Relaxed structures from a DFT study of interstitial H near the interface of amorphous Al2O3 on amorphous InGaZn4O7

They can include metastable forms and reference structures, such as a clean host or a free molecule. Learned potentials proposed many of the starting structures, and made any amorphous part.

A periodic cell (Al52Ga11HIn11O155Zn44, charge -1), relaxed in r2SCAN:
274
Lattice="11 0 0 0 11 0 0 0 25.5228" pbc="T T T"
O 2.197 0.329 0.034
Zn 3.59 4.397 0.049
Al 3.637 1.363 0.07
Zn 0.57 1.339 0.203
O 5.531 3.885 0.175
O 8.581 7.775 0.191
Zn 2.318 6.944 0.31
Al 10.711 4.595 0.353
Zn 10.546 7.923 0.444
Zn 5.099 8.663 0.361
Ga 6.664 0.522 0.504
O 7.01 9.748 0.585
In 7.571 5.834 0.669
O 3.219 8.843 0.784
Zn 8.636 2.319 1.448
O 3.008 5.613 1.448
O 6.013 7.219 1.429
O 3.964 1.88 1.729
O 10.443 1.566 1.846
O 6.881 1.371 2.127
O 7.766 3.991 2.082
O 10.871 4.487 2.144
O 0.859 7.623 2.107
In 7.751 8.468 2.124
In 5.71 3.202 2.283
Zn 4.475 6.534 2.391
Zn 1.363 5.735 2.573
O 8.682 6.609 2.584
Zn 2.363 8.896 2.611
Zn 10.731 10.904 2.812
O 9.54 9.378 2.967
Ga 3.052 0.952 3.067
O 1.68 10.675 3.057
Zn 0.344 2.795 3.169
O 4.875 4.886 3.333
Zn 10.477 7.689 3.542
O 3.792 7.916 3.628
In 8.943 4.828 3.654
O 6.95 9.587 3.664
O 2.164 2.434 3.817
O 4.409 10.987 3.835
Zn 6.314 0.625 3.854
O 5.498 2.517 4.392
O 1.951 5.469 4.445
Zn 5.263 8.956 4.454
Ga 8.648 10.021 4.612
O 10.202 3.371 4.709
In 3.427 3.851 4.671
O 10.285 0.17 4.805
Zn 5.736 5.755 4.85
O 0.915 8.37 4.867
O 9.951 6.303 5.05
Zn 2.602 7.308 5.08
Zn 1.017 10.314 5.234
O 7.561 5.018 5.292
O 7.668 0.44 5.368
O 6.348 7.388 5.584
Zn 4.307 0.529 5.712
In 0.382 4.828 5.753
O 8.92 8.64 5.803
Zn 9.438 1.58 5.923
Ga 8.123 6.865 5.928
O 4.645 4.66 6.107
O 2.451 0.244 6.179
In 6.455 3.238 6.189
O 5.064 9.759 6.217
In 10.745 7.947 6.621
O 1.84 3.583 6.655
O 3.266 7.727 6.837
Zn 6.652 10.79 6.924
Zn 1.532 1.65 7.021
O 5.408 1.457 7.053
O 8.207 2.475 7.148
Zn 5.37 8.158 7.271
O 0.577 6.162 7.433
O 0.774 9.52 7.442
Zn 2.833 9.599 7.407
O 10.715 1.494 7.59
O 8.74 6.89 7.745
Zn 4.675 5.104 7.995
O 6.246 4.029 8.219
Zn 2.357 6.781 8.222
O 6.763 9.581 8.424
Ga 1.976 3.826 8.523
O 5.584 6.745 8.55
Zn 4.244 1.181 8.591
Zn 9.705 2.867 8.556
Zn 0.051 10.851 8.633
Zn 6.992 2.338 8.793
O 2.558 2.104 8.871
Zn 7.292 5.621 8.861
Zn 10.227 5.718 8.935
O 3.858 10.289 8.924
O 3.106 5.12 9.132
In 8.361 8.499 9.205
O 0.384 4.005 9.396
O 8.778 4.465 9.353
O 9.519 10.157 9.684
O 2.323 7.735 9.835
O 5.699 1.375 9.941
O 8.549 2.035 10.077
Zn 5.686 10.2 10.07
O 10.393 7.157 10.225
O 1.167 10.968 10.248
O 7.514 7.054 10.436
Zn 5.515 7.238 10.421
In 2.839 9.594 10.688
Ga 8.542 0.365 10.832
In 2.144 1.689 10.98
Ga 1.038 7.264 11.032
Ga 8.395 3.679 11.118
Zn 3.439 5.086 11.249
O 4.751 8.809 11.248
O 7.189 10.286 11.316
Ga 5.397 2.46 11.397
O 3.688 3.166 11.447
O 6.575 3.902 11.37
Zn 0.376 4.393 11.362
Zn 10.781 10.004 11.404
O 3.498 0.299 11.79
O 9.581 4.946 11.842
Zn 8.951 6.915 11.761
O 1.662 5.766 12.018
O 4.918 6.105 11.959
O 1.17 8.809 12.021
O 0.705 2.661 12.135
O 9.759 0.424 12.193
O 9.376 8.63 12.614
O 8.444 2.65 12.869
Zn 6.405 5.254 12.863
Zn 4.701 7.805 12.989
Zn 7.698 9.498 13.014
O 5.652 1.591 13.11
Ga 10.173 1.992 13.134
Al 4.135 0.512 13.396
O 7.954 6.197 13.655
Zn 10.982 8.586 13.667
Zn 9.614 5.252 13.81
O 2.963 7.504 13.85
Al 1.941 6.051 13.998
Ga 7.106 2.441 14.118
Zn 1.578 2.686 14.132
Zn 4.316 3.252 14.142
O 6.288 8.241 14.132
O 3.19 1.647 14.242
O 2.721 4.425 14.193
O 0.14 6.675 14.172
O 4.211 9.95 14.3
O 0.22 1.231 14.383
O 10.517 3.712 14.378
O 6.155 4.035 14.419
O 7.187 10.55 14.58
O 1.228 9.608 14.792
Al 2.837 8.892 14.915
Al 7.495 7.232 15.047
Al 5.755 9.706 15.25
Al 0.37 10.979 15.521
O 7.864 1.827 15.699
Al 8.142 0.119 15.909
O 1.718 5.967 15.891
O 8.991 7.784 15.876
O 9.727 10.363 15.892
Al 0.109 6.704 16.008
Al 10.752 3.764 16.102
Al 2.892 4.475 16.145
O 4.305 5.684 16.078
O 1.483 3.233 16.232
O 4.512 3.189 16.172
O 6.791 6.296 16.347
Al 5.811 4.678 16.36
O 5.322 0.104 16.508
O 10.071 5.392 16.579
O 3.158 8.413 16.567
O 6.333 8.844 16.7
O 0.902 0.505 17.03
O 7.484 4.052 16.973
O 0.307 8.175 17.031
Al 9.709 8.947 16.967
Al 4.829 1.716 17.087
O 9.896 2.813 17.238
Al 1.599 1.977 17.508
Al 8.001 2.426 17.493
Al 3.529 6.494 17.49
Al 8.534 5.323 17.568
O 7.786 10.957 17.664
Al 1.891 8.652 17.792
O 3.267 1.496 17.917
O 2.915 4.788 17.922
Al 6.451 7.456 17.86
Al 6.113 10.221 17.942
O 6.229 2.141 18.145
H 5.325 4.368 18.172
O 4.977 6.728 18.547
O 7.789 6.557 18.616
O 2.377 7.222 18.628
O 9.51 9.41 18.677
O 2.159 10.021 18.828
O 1.09 2.91 18.92
O 8.823 1.86 19.078
Al 10.207 3.051 19.103
O 9.2 4.556 19.121
O 6.159 8.856 19.122
Al 8.976 0.115 19.24
Al 3.296 0.307 19.221
O 5.042 0.046 19.258
Al 5.694 3.258 19.458
Al 2.467 4.167 19.475
O 3.893 3.126 20.072
O 1.13 5.299 20.09
Al 5.227 5.933 20.117
Al 10.008 8.484 20.084
O 6.518 4.721 20.21
Al 8.198 5.589 20.199
O 0.73 8.395 20.209
O 10.688 0.243 20.275
Al 2.041 6.962 20.344
Al 1.181 10.127 20.439
O 9.355 6.974 20.498
O 7.771 10.837 20.548
Al 5.101 8.669 20.553
Al 6.103 0.39 20.719
O 3.584 5.611 20.656
O 2.456 0.403 20.779
O 5.922 2.114 20.95
O 10.544 3.025 20.957
O 3.352 8.37 20.978
O 5.873 7.189 21.225
Al 0.554 4.378 21.442
O 5.356 10.044 21.629
Al 10.772 1.425 21.678
O 9.504 9.195 21.651
Al 4.378 2.641 21.753
O 2.157 3.813 22.073
O 8.396 5.562 22.082
O 1.852 6.665 22.156
Al 9.04 7.302 22.216
Al 8.394 10.512 22.225
O 0.958 10.092 22.378
O 9.266 1.135 22.543
Al 3.294 5.339 22.508
Al 2.394 0.344 22.564
O 4.016 1.183 22.72
Al 3.004 8.092 22.743
O 4.734 4.077 22.802
O 1.104 1.622 22.945
O 6.866 0.363 23.042
O 10.793 4.837 22.994
O 7.651 7.931 23.048
Al 5.984 7.232 23.094
O 4.221 6.839 23.187
O 10.451 7.521 23.299
O 7.574 3.384 23.428
Al 8.974 4.589 23.377
Al 10.622 9.337 23.382
Al 5.11 10.626 23.351
O 3.281 9.89 23.487
Al 7.944 1.672 23.581
Al 0.831 6.38 23.661
Al 1.673 3.27 23.774
O 8.971 9.966 23.902
Al 6.048 4.22 23.997
O 2.312 5.117 24.121
O 5.767 8.9 24.085
O 6.531 5.885 24.235
O 1.957 7.902 24.225
Al 7.714 8.907 24.565
O 3.038 2.74 24.773
Al 2.137 9.593 25.011
O 5.065 0.446 25.086
O 0.415 3.17 25.112
O 0.31 9.569 25.1
O 9.092 4.745 25.16
O 8.066 1.486 25.309
O 0.37 6.166 25.439

A periodic cell (Al52Ga11HIn11O155Zn44, net moment 1 μB), relaxed in r2SCAN:
274
Lattice="11 0 0 0 11 0 0 0 25.5228" pbc="T T T"
Al 3.618 1.345 0.047
Zn 3.55 4.384 0.052
Zn 0.555 1.33 0.202
O 5.506 3.891 0.182
O 8.553 7.746 0.175
Al 10.676 4.576 0.349
Zn 2.249 6.955 0.37
Zn 10.51 7.901 0.444
Zn 5.082 8.635 0.376
Ga 6.644 0.496 0.513
O 6.997 9.723 0.58
In 7.549 5.812 0.677
O 3.201 8.833 0.79
Zn 8.618 2.303 1.432
O 2.985 5.594 1.449
O 6.002 7.196 1.433
O 3.946 1.868 1.707
O 10.427 1.553 1.838
O 6.869 1.36 2.124
O 7.754 3.976 2.079
O 10.849 4.466 2.142
O 0.865 7.599 2.097
In 7.744 8.451 2.123
In 5.695 3.189 2.282
Zn 4.456 6.513 2.389
Zn 1.346 5.699 2.587
O 8.685 6.597 2.576
Zn 2.358 8.889 2.629
Zn 10.723 10.892 2.805
O 9.539 9.362 2.961
O 1.674 10.672 3.046
Ga 3.049 0.947 3.058
Zn 0.336 2.775 3.17
O 4.87 4.874 3.334
Zn 10.481 7.679 3.535
In 8.945 4.814 3.647
O 3.793 7.904 3.627
O 6.951 9.577 3.661
O 2.162 2.428 3.813
O 4.407 10.977 3.822
Zn 6.316 0.613 3.851
O 5.484 2.504 4.394
Zn 5.258 8.955 4.447
O 1.95 5.458 4.452
Ga 8.651 10.012 4.609
O 10.206 3.363 4.714
In 3.429 3.84 4.677
O 10.289 0.161 4.8
Zn 5.742 5.751 4.841
O 0.927 8.37 4.852
O 9.957 6.3 5.047
Zn 2.608 7.294 5.082
Zn 1.03 10.318 5.222
O 7.566 5.011 5.283
O 7.673 0.437 5.359
O 6.36 7.383 5.577
Zn 4.316 0.543 5.694
In 0.383 4.82 5.758
O 8.927 8.639 5.81
Zn 9.446 1.573 5.918
Ga 8.135 6.858 5.921
O 4.654 4.658 6.105
O 2.462 0.25 6.172
In 6.463 3.238 6.182
O 5.059 9.761 6.213
In 10.763 7.948 6.607
O 1.849 3.58 6.663
O 3.279 7.718 6.835
Zn 6.653 10.794 6.912
O 5.417 1.46 7.046
Zn 1.542 1.65 7.019
O 8.22 2.472 7.143
Zn 5.374 8.151 7.251
O 0.593 6.164 7.434
O 0.801 9.508 7.444
Zn 2.864 9.604 7.386
O 10.73 1.487 7.596
O 8.752 6.882 7.741
Zn 4.699 5.118 7.985
O 6.267 4.036 8.216
Zn 2.366 6.792 8.228
O 6.771 9.605 8.425
Zn 9.726 2.869 8.543
Ga 1.998 3.832 8.524
O 5.612 6.756 8.544
Zn 4.257 1.183 8.578
Zn 0.078 10.84 8.633
Zn 7.015 2.342 8.784
O 2.585 2.115 8.895
Zn 7.318 5.621 8.852
Zn 10.261 5.724 8.942
O 3.871 10.297 8.919
O 3.134 5.122 9.135
In 8.363 8.502 9.162
O 8.812 4.47 9.348
O 0.417 4.01 9.416
O 9.543 10.135 9.683
O 5.713 1.39 9.934
O 2.374 7.723 9.857
O 8.581 2.039 10.071
Zn 5.711 10.223 10.071
O 10.444 7.147 10.248
O 1.18 10.965 10.26
O 7.543 7.069 10.43
Zn 5.538 7.273 10.402
In 2.86 9.606 10.68
Ga 8.579 0.364 10.808
In 2.16 1.696 10.982
Ga 8.441 3.681 11.106
Ga 1.086 7.263 11.052
Zn 3.482 5.112 11.211
O 4.777 8.837 11.245
O 6.619 3.905 11.348
O 7.207 10.329 11.329
Ga 5.426 2.475 11.382
Zn 0.421 4.402 11.374
Zn 10.801 9.974 11.41
O 3.724 3.191 11.523
Zn 8.992 6.939 11.739
O 3.509 0.312 11.799
O 9.621 4.943 11.847
O 4.948 6.136 11.95
O 1.21 8.804 12.05
O 1.714 5.773 12.05
O 9.783 0.411 12.186
O 0.729 2.662 12.152
O 9.424 8.635 12.649
Zn 6.481 5.301 12.774
O 8.471 2.648 12.879
Zn 4.746 7.846 12.977
Zn 7.761 9.567 13.015
O 5.648 1.621 13.12
Ga 10.192 1.972 13.118
Al 4.129 0.532 13.405
O 8.011 6.227 13.615
Zn 0.028 8.574 13.702
Zn 9.674 5.281 13.804
O 3.03 7.525 13.893
Zn 4.312 3.262 14.027
Al 2.021 6.07 14.005
Ga 7.122 2.421 14.105
Zn 1.567 2.7 14.142
O 6.347 8.318 14.092
O 2.728 4.435 14.233
O 3.185 1.667 14.257
O 6.189 4.068 14.334
O 0.257 6.663 14.263
O 4.233 9.983 14.322
O 0.206 1.254 14.417
O 10.558 3.742 14.395
O 7.225 10.629 14.589
O 1.253 9.629 14.829
Al 2.869 8.925 14.94
Al 7.563 7.305 14.975
Al 5.797 9.76 15.239
Al 0.38 0 15.55
O 7.818 1.885 15.746
O 9.02 7.833 15.846
O 9.73 10.414 15.94
Al 8.147 0.176 15.956
O 4.351 5.669 16.039
O 4.572 3.222 16.125
Al 10.762 3.769 16.118
Al 2.981 4.417 16.14
Al 5.907 4.761 16.066
O 1.868 6.003 16.051
Al 0.227 6.694 16.087
O 6.807 6.364 16.232
O 1.502 3.264 16.275
O 5.329 0.149 16.525
O 10.118 5.418 16.603
O 3.176 8.413 16.595
O 6.341 8.888 16.688
O 7.404 4.14 16.985
Al 9.726 8.963 16.963
O 0.911 0.535 17.058
Al 4.838 1.763 17.081
O 0.331 8.195 17.062
O 9.851 2.863 17.246
Al 3.487 6.553 17.36
Al 1.615 1.996 17.541
Al 7.959 2.508 17.523
Al 8.553 5.356 17.554
O 7.75 10.997 17.7
Al 6.422 7.462 17.798
Al 1.907 8.663 17.846
O 3.288 1.535 17.932
O 3.098 4.677 17.985
Al 6.087 10.241 17.959
O 6.183 2.267 18.177
H 4.53 4.285 18.354
O 4.979 6.634 18.439
O 7.771 6.587 18.57
O 2.385 7.18 18.613
O 9.489 9.425 18.668
O 2.211 10.046 18.844
O 1.081 2.926 18.943
O 8.791 1.886 19.088
Al 10.186 3.067 19.113
O 9.166 4.571 19.107
O 6.042 8.833 19.087
Al 8.948 0.131 19.236
O 5.077 0.109 19.3
Al 3.324 0.355 19.261
Al 5.653 3.153 19.618
Al 2.473 4.145 19.58
O 6.46 4.697 20.09
O 1.099 5.302 20.068
Al 5.176 5.921 20.053
O 0.725 8.41 20.147
Al 9.996 8.494 20.067
O 3.855 3.014 20.172
Al 8.161 5.612 20.167
O 10.68 0.257 20.27
Al 2.01 6.957 20.331
Al 1.178 10.143 20.435
O 9.334 6.981 20.472
O 3.556 5.544 20.631
Al 5.056 8.641 20.556
O 7.763 10.807 20.552
O 2.454 0.402 20.806
Al 6.109 0.351 20.812
O 10.504 3.039 20.957
O 3.318 8.323 20.968
O 5.924 2.082 21.066
O 5.843 7.145 21.181
Al 0.5 4.404 21.439
O 9.514 9.185 21.645
O 5.314 9.992 21.646
Al 10.744 1.437 21.675
Al 4.348 2.583 21.855
O 2.104 3.813 22.047
O 8.35 5.553 22.039
O 1.821 6.645 22.142
Al 9.022 7.295 22.196
Al 8.398 10.487 22.228
O 0.949 10.061 22.373
O 9.24 1.125 22.537
Al 3.263 5.317 22.508
Al 2.358 0.311 22.592
Al 2.974 8.061 22.746
O 3.987 1.127 22.783
O 4.698 4.056 22.825
O 1.077 1.611 22.936
O 6.838 0.331 23.006
O 10.741 4.844 22.987
O 7.623 7.934 23.006
Al 5.967 7.205 23.073
O 4.204 6.809 23.156
O 10.427 7.5 23.288
O 7.535 3.373 23.414
Al 8.921 4.593 23.364
Al 10.609 9.313 23.384
Al 5.079 10.564 23.379
O 3.26 9.836 23.489
Al 7.906 1.657 23.565
Al 0.808 6.361 23.669
Al 1.639 3.26 23.767
O 8.955 9.943 23.9
Al 6.022 4.212 24.012
O 2.271 5.091 24.105
O 5.747 8.861 24.092
O 6.53 5.872 24.212
O 1.938 7.859 24.233
Al 7.692 8.881 24.555
O 3.016 2.729 24.756
Al 2.119 9.562 25.015
O 5.047 0.407 25.094
O 0.386 3.157 25.102
O 9.057 4.725 25.149
O 0.293 9.536 25.099
O 8.026 1.47 25.292
O 0.334 6.146 25.44
O 2.174 0.315 25.508

A periodic cell (Al52Ga11HIn11O155Zn44, charge +1), relaxed in r2SCAN:
274
Lattice="11 0 0 0 11 0 0 0 25.5228" pbc="T T T"
Al 3.619 1.343 0.033
Zn 3.527 4.363 0.039
Zn 0.56 1.332 0.216
O 5.492 3.88 0.18
O 8.562 7.735 0.173
Al 10.682 4.556 0.342
Zn 2.229 6.984 0.423
Zn 10.513 7.881 0.441
Zn 5.092 8.623 0.4
Ga 6.646 0.486 0.521
O 7.01 9.716 0.583
In 7.567 5.805 0.687
O 3.21 8.842 0.802
Zn 8.616 2.298 1.427
O 2.987 5.578 1.43
O 6.016 7.184 1.44
O 3.934 1.873 1.692
O 10.424 1.547 1.836
O 6.868 1.358 2.124
O 7.753 3.973 2.074
O 10.853 4.448 2.134
O 0.885 7.583 2.089
In 7.754 8.444 2.129
In 5.692 3.183 2.279
Zn 4.459 6.497 2.378
Zn 1.352 5.669 2.584
O 8.705 6.589 2.568
Zn 2.367 8.893 2.648
Zn 10.723 10.886 2.806
O 9.548 9.351 2.966
O 1.676 10.675 3.037
Ga 3.054 0.946 3.052
Zn 0.337 2.761 3.174
O 4.872 4.865 3.329
Zn 10.493 7.668 3.523
In 8.948 4.805 3.644
O 3.808 7.895 3.617
O 6.961 9.573 3.664
O 2.164 2.421 3.812
O 4.412 10.971 3.811
Zn 6.326 0.604 3.851
O 5.475 2.493 4.397
O 1.957 5.451 4.446
Zn 5.263 8.954 4.445
Ga 8.66 10.005 4.617
O 10.208 3.359 4.713
In 3.435 3.831 4.672
O 10.296 0.158 4.802
Zn 5.747 5.751 4.83
O 0.946 8.375 4.83
O 9.962 6.303 5.041
Zn 2.621 7.285 5.068
Zn 1.046 10.325 5.218
O 7.57 5.005 5.276
O 7.68 0.434 5.361
O 6.368 7.381 5.571
Zn 4.334 0.556 5.682
In 0.386 4.819 5.749
O 8.933 8.637 5.827
Zn 9.447 1.568 5.919
Ga 8.142 6.852 5.918
O 4.659 4.659 6.094
O 2.479 0.261 6.168
In 6.467 3.239 6.179
O 5.063 9.765 6.212
In 10.784 7.959 6.583
O 1.852 3.576 6.656
O 3.293 7.722 6.816
Zn 6.66 10.791 6.915
Zn 1.534 1.649 7.001
O 5.429 1.461 7.051
O 8.224 2.474 7.146
Zn 5.388 8.149 7.24
O 0.595 6.171 7.42
O 0.816 9.518 7.431
Zn 2.889 9.61 7.374
O 10.734 1.484 7.601
O 8.733 6.856 7.742
Zn 4.701 5.127 7.963
O 6.261 4.037 8.216
Zn 2.371 6.8 8.198
O 6.786 9.599 8.427
Zn 9.718 2.866 8.541
Ga 1.991 3.833 8.51
O 5.6 6.76 8.545
Zn 4.254 1.194 8.569
Zn 0.084 10.833 8.633
Zn 7.01 2.342 8.781
O 2.593 2.135 8.922
Zn 7.308 5.619 8.852
Zn 10.234 5.725 8.897
O 3.875 10.311 8.922
O 3.13 5.129 9.116
In 8.382 8.49 9.159
O 0.406 4.022 9.39
O 8.804 4.467 9.359
O 9.552 10.131 9.694
O 2.352 7.765 9.809
O 5.705 1.395 9.938
O 8.577 2.039 10.079
Zn 5.717 10.226 10.057
O 10.395 7.162 10.203
O 1.175 10.975 10.273
O 7.53 7.071 10.435
Zn 5.538 7.294 10.395
In 2.858 9.626 10.678
Ga 8.574 0.358 10.799
In 2.156 1.71 10.991
Ga 1.044 7.302 10.967
Ga 8.437 3.686 11.107
Zn 3.518 5.116 11.124
O 4.764 8.85 11.241
Zn 0.393 4.398 11.332
O 7.203 10.328 11.331
Ga 5.435 2.469 11.389
O 6.616 3.909 11.351
Zn 10.807 9.996 11.431
O 3.741 3.216 11.591
Zn 8.977 6.94 11.739
O 3.48 0.326 11.832
O 9.619 4.956 11.858
O 4.931 6.147 11.949
O 1.705 5.797 11.955
O 1.19 8.784 12.047
O 9.756 0.406 12.203
O 0.718 2.678 12.153
O 9.415 8.615 12.676
Zn 6.478 5.315 12.755
O 8.464 2.669 12.899
Zn 4.754 7.87 12.965
Zn 7.768 9.591 13.021
O 5.654 1.608 13.121
Ga 10.179 1.971 13.119
Al 4.12 0.566 13.427
O 8.001 6.221 13.626
Zn 0.015 8.553 13.719
Zn 9.651 5.261 13.822
Al 2.015 6.102 13.77
O 3.035 7.534 13.893
Zn 4.27 3.34 13.956
Ga 7.101 2.419 14.107
O 6.332 8.335 14.089
Zn 1.545 2.707 14.151
O 2.665 4.509 14.239
O 3.202 1.736 14.273
O 6.143 4.069 14.315
O 0.344 6.64 14.315
O 4.214 10.012 14.343
O 0.209 1.251 14.408
O 10.554 3.735 14.407
O 7.221 10.634 14.607
O 1.233 9.63 14.831
Al 2.852 8.942 14.934
Al 7.551 7.324 14.964
Al 5.786 9.772 15.243
Al 0.377 0.012 15.56
O 7.795 1.892 15.762
O 8.984 7.867 15.845
Al 8.136 0.182 15.978
Al 5.9 4.778 16.032
O 9.729 10.44 15.971
Al 10.754 3.771 16.128
Al 2.928 4.469 16.112
O 4.33 5.673 16.059
Al 0.305 6.668 16.139
O 4.565 3.273 16.182
O 6.782 6.381 16.214
O 1.497 3.284 16.298
O 1.904 5.994 16.322
O 5.322 0.169 16.549
O 10.117 5.431 16.589
O 3.155 8.44 16.597
O 6.297 8.889 16.696
O 7.41 4.168 16.95
Al 9.723 8.965 16.963
O 0.941 0.559 17.052
Al 4.836 1.782 17.092
O 0.329 8.195 17.08
O 9.853 2.859 17.259
Al 3.471 6.659 17.297
Al 7.96 2.545 17.512
Al 8.552 5.384 17.537
Al 1.63 2.016 17.573
O 7.725 10.992 17.719
Al 6.393 7.444 17.785
Al 1.891 8.678 17.887
O 3.304 1.556 17.969
Al 6.064 10.235 17.975
H 4.05 4.208 18.085
O 3.141 4.525 18.081
O 6.162 2.355 18.192
O 4.985 6.521 18.407
O 7.764 6.603 18.565
O 2.455 7.213 18.645
O 9.486 9.433 18.667
O 2.232 10.07 18.853
O 1.085 2.911 18.998
O 8.752 1.898 19.094
Al 10.174 3.066 19.12
O 9.156 4.578 19.087
O 5.952 8.801 19.073
Al 8.933 0.133 19.235
O 5.115 0.141 19.344
Al 3.354 0.363 19.281
Al 5.819 3.05 19.755
Al 2.478 4.093 19.774
O 6.45 4.679 20.045
O 1.093 5.329 20.049
Al 5.181 5.919 20.066
O 0.738 8.432 20.108
Al 10.005 8.501 20.059
O 4.01 3.035 20.176
Al 8.173 5.63 20.152
O 10.679 0.277 20.265
Al 2.008 6.971 20.334
Al 1.182 10.168 20.436
O 9.357 6.98 20.465
O 3.567 5.528 20.639
Al 5.033 8.618 20.576
O 7.779 10.766 20.564
O 2.467 0.422 20.814
Al 6.137 0.291 20.883
O 10.459 3.063 20.96
O 3.31 8.313 20.988
O 6.019 2.03 21.178
O 5.852 7.13 21.181
Al 0.448 4.446 21.415
O 9.543 9.174 21.648
Al 10.733 1.457 21.668
O 5.31 9.946 21.674
Al 4.405 2.559 21.891
O 2.098 3.81 21.918
O 8.352 5.548 22.019
O 1.822 6.642 22.139
Al 9.037 7.295 22.193
Al 8.428 10.465 22.242
O 0.962 10.059 22.369
O 9.238 1.119 22.535
Al 3.273 5.317 22.501
Al 2.364 0.305 22.599
O 4.008 1.102 22.781
O 4.708 4.051 22.826
Al 2.978 8.049 22.764
O 1.084 1.624 22.902
O 6.851 0.284 23.011
O 10.736 4.839 22.985
O 7.632 7.938 22.997
Al 5.98 7.197 23.086
O 4.213 6.794 23.154
O 10.44 7.487 23.29
O 7.53 3.364 23.41
Al 8.908 4.591 23.362
Al 10.632 9.298 23.391
Al 5.083 10.523 23.408
O 3.265 9.821 23.499
Al 7.899 1.644 23.561
Al 1.633 3.247 23.726
Al 0.82 6.347 23.676
O 8.981 9.928 23.907
Al 6.026 4.207 24.029
O 2.257 5.04 24.043
O 5.753 8.834 24.11
O 6.554 5.862 24.21
O 1.955 7.834 24.248
Al 7.706 8.874 24.561
O 3.025 2.715 24.707
Al 2.129 9.554 25.024
O 5.049 0.391 25.099
O 0.397 3.144 25.084
O 9.062 4.713 25.144
O 0.309 9.512 25.102
O 8.017 1.464 25.287
O 0.349 6.123 25.437
O 2.172 0.316 25.48
